Relaxed structures from a DFT study of a vacancy of N in AlN (P63mc)

They can include metastable forms and reference structures, such as a clean host or a free molecule. Learned potentials proposed many of the starting structures, and made any amorphous part.

A periodic cell (Al150N149, charge +1), relaxed in DD-r2SCAN (23.6% exact exchange):
299
Lattice="15.468 0 0 -7.734 13.3956 0 0 0 14.8518" pbc="T T T"
Al -0.001 1.786 0
Al 3.092 1.786 0.001
Al 6.186 1.785 0.002
Al 9.279 1.785 0.002
Al 12.373 1.786 0.001
Al -1.548 4.465 0.001
Al 1.545 4.465 0.001
Al 4.638 4.465 0.004
Al 7.733 4.465 0.011
Al 10.827 4.465 0.004
Al -3.094 7.145 0.002
Al -0.001 7.145 0
Al 3.091 7.145 0.002
Al 6.185 7.145 0.011
Al 9.28 7.145 0.011
Al -4.64 9.824 0.002
Al -1.547 9.824 0
Al 1.545 9.824 0
Al 4.638 9.824 0.002
Al 7.733 9.825 0.004
Al -6.188 12.503 0.001
Al -3.094 12.503 0
Al -0.001 12.502 0
Al 3.092 12.502 0
Al 6.185 12.503 0.001
N -0.001 1.786 1.891
N 3.093 1.786 1.891
N 6.186 1.787 1.893
N 9.279 1.787 1.893
N 12.373 1.786 1.891
N -1.548 4.466 1.891
N 1.546 4.466 1.891
N 4.64 4.466 1.895
N 7.733 4.467 1.901
N 10.825 4.466 1.895
N -3.096 7.144 1.893
N -0.001 7.144 1.891
N 3.093 7.144 1.893
N 6.187 7.144 1.901
N 9.278 7.144 1.901
N -4.643 9.823 1.893
N -1.548 9.823 1.891
N 1.546 9.823 1.891
N 4.64 9.823 1.893
N 7.733 9.822 1.895
N -6.188 12.502 1.891
N -3.095 12.503 1.891
N -0.001 12.503 1.891
N 3.092 12.503 1.891
N 6.186 12.502 1.891
Al 1.545 0.893 2.474
Al 4.638 0.892 2.475
Al 7.733 0.892 2.476
Al 10.827 0.892 2.475
Al 13.92 0.893 2.474
Al -0.001 3.572 2.474
Al 3.09 3.571 2.475
Al 6.184 3.57 2.478
Al 9.282 3.57 2.478
Al 12.375 3.571 2.475
Al -1.547 6.251 2.475
Al 1.544 6.251 2.475
Al 4.636 6.251 2.478
Al 7.733 6.251 2.484
Al 10.829 6.251 2.478
Al -3.094 8.931 2.476
Al -0.001 8.931 2.475
Al 3.091 8.931 2.476
Al 6.185 8.933 2.478
Al 9.28 8.933 2.478
Al -4.641 11.611 2.475
Al -1.548 11.61 2.475
Al 1.545 11.61 2.475
Al 4.639 11.611 2.475
Al 7.733 11.612 2.475
N 1.545 0.893 4.366
N 4.639 0.893 4.367
N 7.733 0.893 4.368
N 10.826 0.893 4.367
N 13.92 0.893 4.366
N -0.001 3.572 4.366
N 3.092 3.572 4.367
N 6.186 3.572 4.372
N 9.28 3.572 4.372
N 12.373 3.572 4.367
N -1.548 6.251 4.367
N 1.545 6.251 4.367
N 4.639 6.251 4.373
N 7.733 6.251 4.387
N 10.827 6.251 4.372
N -3.095 8.93 4.368
N -0.001 8.93 4.366
N 3.092 8.93 4.368
N 6.186 8.931 4.373
N 9.28 8.931 4.373
N -4.642 11.61 4.367
N -1.548 11.61 4.366
N 1.546 11.61 4.366
N 4.639 11.61 4.367
N 7.733 11.61 4.367
Al -0.001 1.786 4.949
Al 3.091 1.785 4.949
Al 6.185 1.781 4.949
Al 9.281 1.781 4.949
Al 12.374 1.785 4.949
Al -1.547 4.465 4.949
Al 1.544 4.465 4.949
Al 4.635 4.463 4.948
Al 7.733 4.456 4.94
Al 10.831 4.463 4.948
Al -3.09 7.146 4.949
Al -0.001 7.145 4.949
Al 3.088 7.146 4.949
Al 6.178 7.149 4.94
Al 9.287 7.149 4.94
Al -4.638 9.827 4.949
Al -1.547 9.824 4.949
Al 1.544 9.824 4.949
Al 4.635 9.827 4.949
Al 7.733 9.829 4.948
Al -6.188 12.504 4.949
Al -3.094 12.502 4.949
Al -0.001 12.501 4.949
Al 3.092 12.502 4.949
Al 6.185 12.504 4.949
N -0.001 1.786 6.841
N 3.092 1.786 6.841
N 6.186 1.787 6.843
N 9.279 1.787 6.843
N 12.373 1.786 6.841
N -1.548 4.466 6.841
N 1.545 4.466 6.841
N 4.639 4.465 6.842
N 10.827 4.465 6.842
N -3.096 7.144 6.843
N -0.001 7.145 6.841
N 3.094 7.144 6.843
N -4.642 9.823 6.843
N -1.548 9.823 6.842
N 1.546 9.823 6.842
N 4.64 9.823 6.843
N 7.733 9.824 6.842
N -6.188 12.503 6.841
N -3.095 12.503 6.841
N -0.001 12.503 6.842
N 3.092 12.503 6.841
N 6.186 12.503 6.841
N 7.733 4.466 6.856
N 6.186 7.144 6.856
N 9.279 7.144 6.856
Al 7.733 6.251 7.324
Al 1.545 0.894 7.424
Al 4.637 0.891 7.423
Al 7.733 0.89 7.424
Al 10.828 0.891 7.423
Al 13.921 0.894 7.424
Al -0.001 3.571 7.424
Al 3.087 3.57 7.423
Al 6.176 3.566 7.42
Al 9.29 3.566 7.42
Al 12.378 3.57 7.423
Al 4.629 6.246 7.42
Al 10.837 6.246 7.42
Al -1.546 6.25 7.423
Al 1.543 6.25 7.423
Al -3.093 8.932 7.424
Al -0.001 8.931 7.424
Al 3.09 8.932 7.424
Al 6.186 8.943 7.42
Al 9.279 8.942 7.42
Al -4.641 11.612 7.423
Al -1.548 11.61 7.424
Al 1.545 11.61 7.424
Al 4.639 11.613 7.423
Al 7.733 11.615 7.423
N 1.545 0.893 9.316
N 4.639 0.896 9.315
N 7.733 0.897 9.316
N 10.826 0.896 9.315
N 13.92 0.893 9.316
N -0.001 3.572 9.316
N 3.094 3.573 9.316
N 6.187 3.583 9.314
N 9.278 3.583 9.313
N 12.372 3.573 9.316
N 4.649 6.247 9.314
N 10.816 6.247 9.313
N -1.55 6.25 9.315
N 1.548 6.25 9.315
N -3.098 8.929 9.316
N -0.001 8.93 9.316
N 3.095 8.929 9.316
N 6.195 8.924 9.313
N 9.271 8.924 9.314
N -4.644 11.608 9.315
N -1.549 11.61 9.316
N 1.546 11.61 9.316
N 4.641 11.608 9.315
N 7.733 11.608 9.316
Al -0.001 1.786 9.901
Al 3.09 1.785 9.901
Al 6.184 1.778 9.903
Al 9.281 1.778 9.903
Al 12.375 1.785 9.901
Al 7.733 4.414 9.914
Al -1.546 4.464 9.901
Al 1.543 4.464 9.901
Al 4.631 4.461 9.907
Al 10.834 4.461 9.907
Al -3.087 7.147 9.903
Al -0.001 7.145 9.901
Al 3.084 7.147 9.903
Al 6.141 7.171 9.914
Al 9.324 7.17 9.914
Al -4.635 9.829 9.903
Al -1.547 9.824 9.901
Al 1.544 9.824 9.901
Al 4.633 9.83 9.903
Al 7.733 9.833 9.907
Al -6.189 12.505 9.901
Al -3.095 12.503 9.901
Al -0.001 12.501 9.901
Al 3.092 12.503 9.901
Al 6.186 12.505 9.901
N -0.001 1.786 11.791
N 3.093 1.787 11.791
N 6.187 1.791 11.79
N 9.278 1.791 11.79
N 12.372 1.787 11.791
N -1.549 4.466 11.791
N 1.546 4.466 11.791
N 4.64 4.466 11.792
N 7.733 4.475 11.78
N 10.825 4.466 11.792
N -3.099 7.143 11.79
N -0.001 7.144 11.791
N 3.097 7.143 11.79
N 6.194 7.14 11.78
N 9.271 7.139 11.78
N -4.645 9.82 11.79
N -1.549 9.823 11.791
N 1.547 9.823 11.791
N 4.642 9.82 11.79
N 7.733 9.823 11.792
N -6.189 12.502 11.791
N -3.095 12.503 11.791
N -0.001 12.504 11.791
N 3.093 12.503 11.791
N 6.186 12.502 11.791
Al 1.545 0.893 12.377
Al 4.638 0.893 12.378
Al 7.733 0.892 12.379
Al 10.828 0.893 12.378
Al 13.92 0.894 12.377
Al -0.001 3.572 12.377
Al 3.089 3.57 12.379
Al 6.179 3.57 12.383
Al 9.286 3.57 12.383
Al 12.377 3.57 12.379
Al 4.633 6.247 12.383
Al 10.832 6.247 12.383
Al -1.547 6.251 12.378
Al 1.544 6.251 12.378
Al 7.733 6.251 12.389
Al -3.094 8.931 12.378
Al -0.001 8.931 12.377
Al 3.091 8.931 12.379
Al 6.187 8.938 12.383
Al 9.278 8.938 12.383
Al -4.642 11.611 12.377
Al -1.548 11.61 12.377
Al 1.545 11.61 12.377
Al 4.639 11.611 12.378
Al 7.733 11.614 12.379
N 1.546 0.893 14.267
N 4.64 0.894 14.267
N 7.733 0.894 14.267
N 10.825 0.894 14.267
N 13.919 0.893 14.267
N -0.001 3.573 14.267
N 3.094 3.573 14.268
N 6.189 3.575 14.269
N 9.276 3.575 14.269
N 12.371 3.573 14.268
N -1.55 6.252 14.267
N 1.547 6.252 14.267
N 4.643 6.253 14.269
N 7.733 6.251 14.27
N 10.822 6.253 14.268
N -3.096 8.93 14.267
N -0.001 8.93 14.267
N 3.093 8.93 14.267
N 6.187 8.926 14.268
N 9.279 8.926 14.268
N -4.642 11.608 14.267
N -1.548 11.61 14.267
N 1.546 11.61 14.267
N 4.639 11.608 14.267
N 7.733 11.608 14.268

A periodic cell (Al150N149, net moment 1 μB), relaxed in DD-r2SCAN (23.6% exact exchange):
299
Lattice="15.468 0 0 -7.734 13.3956 0 0 0 14.8518" pbc="T T T"
Al 0 1.787 0.002
Al 3.096 1.79 0.001
Al 6.187 1.794 0.007
Al 9.281 1.787 0.002
Al 12.373 1.786 0.001
Al -1.547 4.465 0.002
Al 1.547 4.466 0.002
Al 4.644 4.478 0.007
Al 0.004 7.145 0.001
Al 3.106 7.141 0.007
Al -1.544 9.825 0.002
Al 1.553 9.82 0.007
Al -3.091 12.506 0.002
Al 0.001 12.504 0.005
Al 3.094 12.503 0.002
N 6.246 7.179 1.825
N -0.001 1.786 1.893
N 3.096 1.793 1.89
N 6.185 1.803 1.903
N 9.279 1.788 1.893
N 12.372 1.785 1.892
N -1.548 4.465 1.893
N 1.545 4.465 1.891
N 4.641 4.498 1.914
N 7.732 4.469 1.889
N 10.827 4.466 1.89
N -3.087 7.146 1.889
N 0.007 7.144 1.89
N 3.122 7.13 1.914
N 9.298 7.15 1.881
N -4.633 9.828 1.888
N -1.54 9.825 1.893
N 1.56 9.813 1.903
N 4.642 9.821 1.889
N 7.747 9.836 1.881
N -6.183 12.508 1.889
N -3.09 12.508 1.893
N 0.003 12.505 1.897
N 3.094 12.501 1.893
N 6.187 12.502 1.89
Al 1.548 0.898 2.476
Al 4.64 0.899 2.479
Al 7.731 0.899 2.479
Al 10.825 0.892 2.476
Al 13.919 0.892 2.476
Al -0.001 3.572 2.48
Al 3.092 3.58 2.478
Al 6.179 3.593 2.494
Al 9.278 3.574 2.475
Al 12.373 3.572 2.476
Al 1.552 6.247 2.478
Al -1.542 6.251 2.476
Al 4.725 6.301 2.468
Al 7.753 6.258 2.456
Al 10.836 6.253 2.472
Al -3.089 8.932 2.474
Al 0.005 8.927 2.479
Al 3.108 8.914 2.494
Al 6.202 8.945 2.456
Al 9.288 8.935 2.467
Al -4.637 11.614 2.474
Al -1.545 11.611 2.477
Al 1.55 11.604 2.479
Al 4.64 11.607 2.475
Al 7.739 11.616 2.472
N 7.755 6.252 4.348
N 6.198 8.949 4.348
N 1.54 0.887 4.367
N 4.637 0.895 4.37
N 7.722 0.903 4.37
N 10.82 0.889 4.368
N 13.914 0.888 4.367
N 3.066 3.544 4.36
N -0.009 3.568 4.371
N 6.136 3.622 4.387
N 9.267 3.573 4.366
N 12.366 3.569 4.367
N -1.556 6.249 4.367
N 1.509 6.242 4.36
N 10.829 6.251 4.364
N -3.091 8.931 4.366
N -0.001 8.927 4.37
N 3.111 8.862 4.387
N 9.286 8.934 4.36
N -4.639 11.612 4.366
N -1.547 11.61 4.368
N 1.549 11.595 4.37
N 4.634 11.598 4.366
N 7.734 11.611 4.364
Al 7.719 4.473 4.949
Al 10.819 4.465 4.948
Al 6.185 7.144 4.854
Al 9.288 7.15 4.946
Al -4.637 9.826 4.948
Al 4.639 9.807 4.949
Al 7.742 9.828 4.946
Al 6.182 12.496 4.948
Al -0.006 1.782 4.951
Al 3.085 1.774 4.955
Al 6.17 1.807 4.955
Al 9.274 1.787 4.952
Al 12.368 1.783 4.95
Al -1.554 4.463 4.951
Al 1.542 4.463 4.957
Al 4.543 4.509 4.999
Al 3.083 7.039 4.998
Al -3.096 7.145 4.951
Al -0.015 7.144 4.955
Al -1.545 9.825 4.952
Al 1.556 9.799 4.955
Al -6.189 12.501 4.951
Al -3.092 12.504 4.952
Al 0 12.503 4.95
Al 3.091 12.497 4.952
N -0.005 1.782 6.843
N 3.086 1.779 6.847
N 6.184 1.783 6.844
N 9.277 1.785 6.842
N 12.369 1.784 6.842
N -1.554 4.463 6.843
N 7.727 4.462 6.839
N 10.822 4.464 6.839
N -3.101 7.144 6.842
N -0.011 7.142 6.847
N 6.155 7.126 6.773
N 9.272 7.144 6.836
N -4.643 9.823 6.839
N -1.549 9.823 6.843
N 1.542 9.823 6.844
N 4.634 9.82 6.839
N 7.728 9.817 6.836
N -6.191 12.497 6.842
N -3.096 12.502 6.843
N -0.002 12.502 6.841
N 3.091 12.5 6.842
N 6.183 12.499 6.839
N 4.632 4.439 6.885
N 1.539 4.461 6.85
N 3.067 7.151 6.884
Al 1.54 0.887 7.429
Al 4.636 0.892 7.43
Al 7.73 0.891 7.426
Al 10.823 0.891 7.426
Al 13.916 0.889 7.425
Al -0.008 3.568 7.429
Al 3.078 3.56 7.445
Al 6.187 3.563 7.434
Al 9.276 3.572 7.424
Al 12.368 3.57 7.425
Al -1.556 6.249 7.429
Al 1.528 6.245 7.445
Al 4.619 6.239 7.413
Al 10.82 6.25 7.423
Al 7.716 6.25 7.402
Al -3.096 8.93 7.426
Al -0.003 8.928 7.43
Al 3.085 8.935 7.434
Al 6.177 8.916 7.402
Al 9.278 8.929 7.421
Al -4.642 11.608 7.426
Al -1.548 11.609 7.427
Al 1.543 11.608 7.426
Al 4.637 11.606 7.424
Al 7.729 11.604 7.423
N 1.543 0.89 9.32
N 4.638 0.892 9.321
N 7.731 0.891 9.318
N 10.824 0.892 9.318
N 13.917 0.891 9.317
N -0.006 3.569 9.321
N 3.084 3.567 9.331
N 6.188 3.568 9.323
N 9.278 3.572 9.315
N 12.37 3.571 9.317
N -1.552 6.25 9.32
N 1.537 6.246 9.331
N 4.638 6.25 9.312
N 7.724 6.253 9.299
N 10.824 6.25 9.313
N -3.095 8.93 9.317
N -0.002 8.929 9.321
N 3.09 8.934 9.323
N 6.184 8.922 9.299
N 9.28 8.93 9.31
N -4.642 11.609 9.317
N -1.548 11.609 9.319
N 1.544 11.609 9.318
N 4.638 11.608 9.315
N 7.731 11.607 9.313
Al -0.004 1.783 9.903
Al 3.09 1.782 9.909
Al 6.186 1.784 9.906
Al 9.278 1.786 9.901
Al 12.371 1.785 9.901
Al -1.552 4.463 9.903
Al 1.54 4.461 9.912
Al 4.638 4.463 9.896
Al 7.731 4.466 9.895
Al 10.824 4.464 9.899
Al -3.098 7.144 9.9
Al -0.006 7.144 9.909
Al 3.09 7.144 9.896
Al 6.181 7.141 9.897
Al 9.275 7.144 9.889
Al -4.642 9.823 9.899
Al -1.548 9.823 9.903
Al 1.544 9.824 9.906
Al 4.639 9.822 9.895
Al 7.73 9.82 9.889
Al -6.19 12.5 9.9
Al -3.095 12.502 9.903
Al -0.001 12.502 9.904
Al 3.091 12.501 9.901
Al 6.184 12.501 9.899
N -0.002 1.786 11.794
N 3.093 1.786 11.799
N 6.187 1.787 11.797
N 9.279 1.786 11.793
N 12.373 1.786 11.793
N -1.549 4.465 11.794
N 1.545 4.465 11.802
N 4.64 4.466 11.79
N 7.734 4.465 11.786
N 10.827 4.465 11.79
N -3.093 7.145 11.791
N -0.001 7.145 11.799
N 3.094 7.144 11.79
N 6.189 7.146 11.788
N 9.282 7.145 11.78
N -4.639 9.825 11.79
N -1.546 9.824 11.794
N 1.547 9.824 11.797
N 4.64 9.824 11.786
N 7.735 9.825 11.78
N -6.187 12.503 11.791
N -3.093 12.503 11.794
N 0 12.503 11.796
N 3.092 12.502 11.793
N 6.186 12.503 11.79
Al 1.546 0.893 12.378
Al 4.641 0.893 12.381
Al 7.733 0.894 12.381
Al 10.826 0.893 12.377
Al 13.919 0.893 12.377
Al -0.002 3.571 12.38
Al 3.095 3.574 12.38
Al 6.186 3.575 12.376
Al 9.28 3.572 12.375
Al 12.373 3.572 12.377
Al 7.74 6.25 12.364
Al -1.548 6.251 12.378
Al 1.549 6.253 12.38
Al 4.64 6.252 12.37
Al 10.828 6.252 12.371
Al -3.093 8.931 12.376
Al 0 8.932 12.381
Al 3.095 8.929 12.376
Al 6.189 8.937 12.364
Al 9.281 8.931 12.367
Al -4.64 11.61 12.376
Al -1.547 11.61 12.379
Al 1.546 11.609 12.381
Al 4.64 11.609 12.375
Al 7.734 11.61 12.371
N 7.749 6.249 14.249
N 6.192 8.946 14.249
N 1.548 0.897 14.269
N 4.643 0.896 14.272
N 7.732 0.895 14.274
N 10.826 0.893 14.269
N 13.921 0.894 14.268
N 0 3.573 14.27
N 3.1 3.579 14.275
N 6.185 3.579 14.271
N 9.281 3.572 14.266
N 12.374 3.572 14.268
N -1.543 6.251 14.269
N 1.555 6.254 14.275
N 4.65 6.257 14.262
N 10.833 6.252 14.262
N -3.09 8.932 14.267
N 0.004 8.932 14.272
N 3.098 8.926 14.271
N 9.285 8.933 14.259
N -4.638 11.613 14.267
N -1.545 11.611 14.271
N 1.548 11.607 14.274
N 4.64 11.611 14.266
N 7.737 11.615 14.262
Al 7.736 4.467 14.848
Al 9.289 7.147 14.843
Al 6.208 7.157 14.808
Al -4.637 9.826 14.848
Al 4.643 9.824 14.848
Al 7.74 9.83 14.843
Al 10.828 4.466 14.85
Al -3.089 7.145 14.85
Al -6.185 12.506 14.85
Al 6.188 12.503 14.85

A periodic cell (Al150N149, charge -1), relaxed in DD-r2SCAN (23.6% exact exchange):
299
Lattice="15.468 0 0 -7.734 13.3956 0 0 0 14.8518" pbc="T T T"
Al 0.001 1.789 0.006
Al 3.098 1.797 0.003
Al 6.187 1.804 0.014
Al 9.281 1.789 0.005
Al 12.374 1.786 0.003
Al -1.544 4.466 0.006
Al 1.553 4.469 0.003
Al 4.647 4.491 0.011
Al 10.827 4.468 -0.001
Al -3.087 7.145 0
Al 0.011 7.144 0.003
Al 3.119 7.138 0.011
Al -1.54 9.825 0.006
Al 1.562 9.815 0.014
Al -6.183 12.508 0
Al -3.089 12.509 0.006
Al 0.003 12.505 0.01
Al 3.096 12.502 0.005
Al 6.189 12.502 -0.001
N 6.3 7.21 1.743
N 0 1.788 1.896
N 3.099 1.798 1.888
N 6.185 1.815 1.909
N 9.281 1.789 1.895
N 12.373 1.785 1.894
N -1.546 4.464 1.896
N 1.547 4.466 1.889
N 4.642 4.515 1.903
N 7.732 4.472 1.884
N 10.828 4.467 1.891
N -3.081 7.147 1.889
N 0.012 7.143 1.888
N 3.137 7.122 1.903
N 9.31 7.152 1.874
N -4.628 9.831 1.886
N -1.535 9.826 1.896
N 1.57 9.808 1.909
N 4.645 9.819 1.884
N 7.755 9.846 1.874
N -6.179 12.513 1.889
N -3.086 12.512 1.896
N 0.006 12.507 1.902
N 3.096 12.501 1.895
N 6.188 12.503 1.891
Al 7.751 6.267 2.449
Al 6.209 8.938 2.449
Al 1.553 0.903 2.479
Al 4.641 0.908 2.483
Al 7.728 0.906 2.483
Al 10.824 0.892 2.479
Al 13.921 0.893 2.478
Al 0.007 3.577 2.487
Al 3.105 3.593 2.483
Al 6.165 3.619 2.512
Al 9.273 3.579 2.476
Al 12.374 3.573 2.478
Al -1.535 6.252 2.479
Al 1.57 6.251 2.483
Al 4.8 6.343 2.506
Al 10.838 6.255 2.473
Al -3.085 8.932 2.475
Al 0.013 8.924 2.483
Al 3.123 8.889 2.512
Al 9.29 8.936 2.463
Al -4.635 11.617 2.475
Al -1.542 11.613 2.481
Al 1.554 11.598 2.483
Al 4.642 11.6 2.476
Al 7.742 11.618 2.473
N 7.777 6.255 4.342
N 6.211 8.967 4.342
N 1.538 0.883 4.369
N 4.637 0.894 4.373
N 7.717 0.907 4.373
N 10.818 0.888 4.37
N 13.913 0.887 4.369
N 3.058 3.525 4.358
N -0.007 3.568 4.377
N 6.112 3.644 4.406
N 9.262 3.573 4.367
N 12.365 3.569 4.369
N -1.561 6.249 4.369
N 1.488 6.245 4.358
N 10.834 6.253 4.364
N 3.118 8.831 4.406
N -3.089 8.933 4.367
N -0.002 8.928 4.373
N 9.293 8.938 4.356
N -4.636 11.613 4.367
N -1.546 11.611 4.37
N 1.55 11.588 4.373
N 4.632 11.594 4.367
N 7.738 11.615 4.364
Al 6.129 7.112 4.756
Al 7.705 4.483 4.946
Al 10.815 4.467 4.946
Al 9.285 7.152 4.942
Al -4.635 9.827 4.946
Al 4.642 9.79 4.946
Al 7.742 9.825 4.942
Al 6.182 12.492 4.946
Al -0.004 1.784 4.952
Al 3.084 1.774 4.957
Al 6.161 1.827 4.958
Al 9.27 1.79 4.952
Al 12.367 1.782 4.951
Al -1.551 4.463 4.952
Al 1.558 4.472 4.962
Al -3.097 7.145 4.951
Al -0.015 7.142 4.957
Al -1.541 9.825 4.954
Al 1.569 9.781 4.958
Al -6.188 12.5 4.951
Al -3.09 12.507 4.954
Al 0.001 12.504 4.951
Al 3.091 12.492 4.952
Al 4.479 4.577 5.052
Al 3.11 6.95 5.052
N 6.137 7.116 6.734
N -0.009 1.778 6.846
N 6.186 1.772 6.848
N 9.277 1.784 6.844
N 12.368 1.783 6.843
N -1.558 4.462 6.846
N 7.725 4.457 6.839
N 10.82 4.463 6.838
N -3.107 7.144 6.843
N 9.268 7.144 6.834
N -4.643 9.822 6.839
N -1.552 9.823 6.846
N 1.533 9.83 6.848
N 4.629 9.821 6.839
N 7.727 9.814 6.834
N -6.194 12.492 6.843
N -3.097 12.499 6.846
N -0.003 12.501 6.842
N 3.089 12.501 6.844
N 6.181 12.498 6.838
N 3.078 1.766 6.851
N 4.629 4.388 6.944
N 1.533 4.458 6.863
N -0.026 7.141 6.851
N 3.021 7.174 6.944
Al 1.535 0.881 7.43
Al 4.635 0.892 7.431
Al 7.73 0.888 7.425
Al 10.821 0.89 7.426
Al 13.914 0.887 7.424
Al -0.012 3.566 7.43
Al 6.188 3.55 7.442
Al 9.272 3.573 7.42
Al 12.365 3.569 7.424
Al -1.564 6.248 7.43
Al 4.589 6.222 7.36
Al 10.813 6.25 7.419
Al 7.695 6.253 7.376
Al -3.098 8.929 7.425
Al -0.004 8.927 7.431
Al 3.075 8.943 7.442
Al 6.168 8.897 7.377
Al 9.275 8.927 7.414
Al -4.644 11.607 7.425
Al -1.549 11.609 7.428
Al 1.54 11.609 7.425
Al 4.637 11.602 7.42
Al 7.725 11.598 7.419
Al 3.069 3.545 7.461
Al 1.51 6.244 7.461
N 1.539 0.886 9.323
N 4.636 0.89 9.324
N 7.732 0.888 9.32
N 10.823 0.891 9.319
N 13.915 0.89 9.317
N -0.013 3.565 9.324
N 3.07 3.557 9.346
N 6.196 3.558 9.332
N 9.28 3.57 9.312
N 12.368 3.569 9.317
N -1.558 6.249 9.323
N 1.522 6.24 9.346
N 4.633 6.248 9.292
N 10.822 6.248 9.31
N 7.721 6.252 9.284
N -3.096 8.93 9.318
N -0.005 8.929 9.324
N 3.085 8.946 9.332
N 6.181 8.919 9.284
N 9.281 8.931 9.304
N -4.643 11.608 9.318
N -1.549 11.609 9.321
N 1.541 11.611 9.32
N 4.637 11.611 9.312
N 7.728 11.607 9.31
Al -0.007 1.781 9.904
Al 3.087 1.777 9.914
Al 6.186 1.781 9.909
Al 9.276 1.785 9.901
Al 12.369 1.784 9.901
Al -1.555 4.462 9.904
Al 1.533 4.457 9.919
Al 4.636 4.462 9.873
Al 7.731 4.466 9.886
Al 10.822 4.464 9.897
Al -3.102 7.143 9.9
Al -0.012 7.144 9.914
Al 3.088 7.142 9.873
Al 6.172 7.136 9.875
Al 9.27 7.142 9.876
Al -4.644 9.822 9.897
Al -1.55 9.823 9.904
Al 1.542 9.826 9.909
Al 4.639 9.821 9.886
Al 7.726 9.816 9.876
Al -6.193 12.496 9.9
Al -3.096 12.501 9.904
Al -0.002 12.502 9.907
Al 3.09 12.5 9.901
Al 6.183 12.5 9.897
N -0.003 1.785 11.796
N 3.093 1.782 11.804
N 6.187 1.783 11.799
N 9.279 1.785 11.794
N 12.372 1.785 11.794
N -1.55 4.464 11.796
N 1.542 4.463 11.806
N 4.639 4.464 11.774
N 7.737 4.463 11.776
N 10.827 4.464 11.789
N -3.094 7.145 11.791
N -0.004 7.147 11.804
N 3.092 7.145 11.774
N 6.191 7.147 11.771
N 9.286 7.147 11.767
N -4.638 9.825 11.788
N -1.547 9.825 11.796
N 1.544 9.825 11.799
N 4.639 9.828 11.776
N 7.738 9.827 11.767
N -6.187 12.503 11.791
N -3.092 12.503 11.796
N 0 12.503 11.8
N 3.091 12.502 11.794
N 6.186 12.503 11.789
Al 7.742 6.248 12.344
Al 6.189 8.94 12.344
Al 1.545 0.893 12.381
Al 4.642 0.894 12.385
Al 7.732 0.894 12.385
Al 10.825 0.892 12.379
Al 13.919 0.892 12.379
Al -0.002 3.571 12.384
Al 3.098 3.576 12.376
Al 6.184 3.578 12.367
Al 9.278 3.573 12.374
Al 12.372 3.572 12.379
Al -1.548 6.251 12.381
Al 1.552 6.254 12.376
Al 4.639 6.251 12.351
Al 10.826 6.252 12.369
Al -3.093 8.931 12.376
Al 0.001 8.932 12.385
Al 3.097 8.926 12.367
Al 9.28 8.93 12.36
Al -4.64 11.61 12.376
Al -1.546 11.61 12.383
Al 1.547 11.608 12.385
Al 4.64 11.608 12.374
Al 7.734 11.609 12.369
N 7.763 6.243 14.22
N 4.656 6.26 14.235
N 6.194 8.96 14.22
N 1.549 0.899 14.27
N 4.646 0.898 14.275
N 7.732 0.897 14.278
N 10.827 0.893 14.27
N 13.921 0.894 14.27
N 0.001 3.573 14.272
N 3.103 3.582 14.269
N 6.186 3.582 14.261
N 9.283 3.572 14.265
N 12.375 3.572 14.27
N -1.541 6.251 14.27
N 1.56 6.256 14.269
N 10.837 6.252 14.259
N -3.087 8.933 14.267
N 0.007 8.933 14.275
N 3.101 8.925 14.261
N 9.287 8.934 14.251
N -4.636 11.614 14.267
N -1.543 11.612 14.274
N 1.549 11.606 14.278
N 4.641 11.612 14.265
N 7.739 11.618 14.259
Al 7.733 4.472 14.845
Al 9.288 7.147 14.839
Al 6.221 7.164 14.764
Al -4.636 9.826 14.848
Al 4.645 9.82 14.845
Al 7.739 9.829 14.839
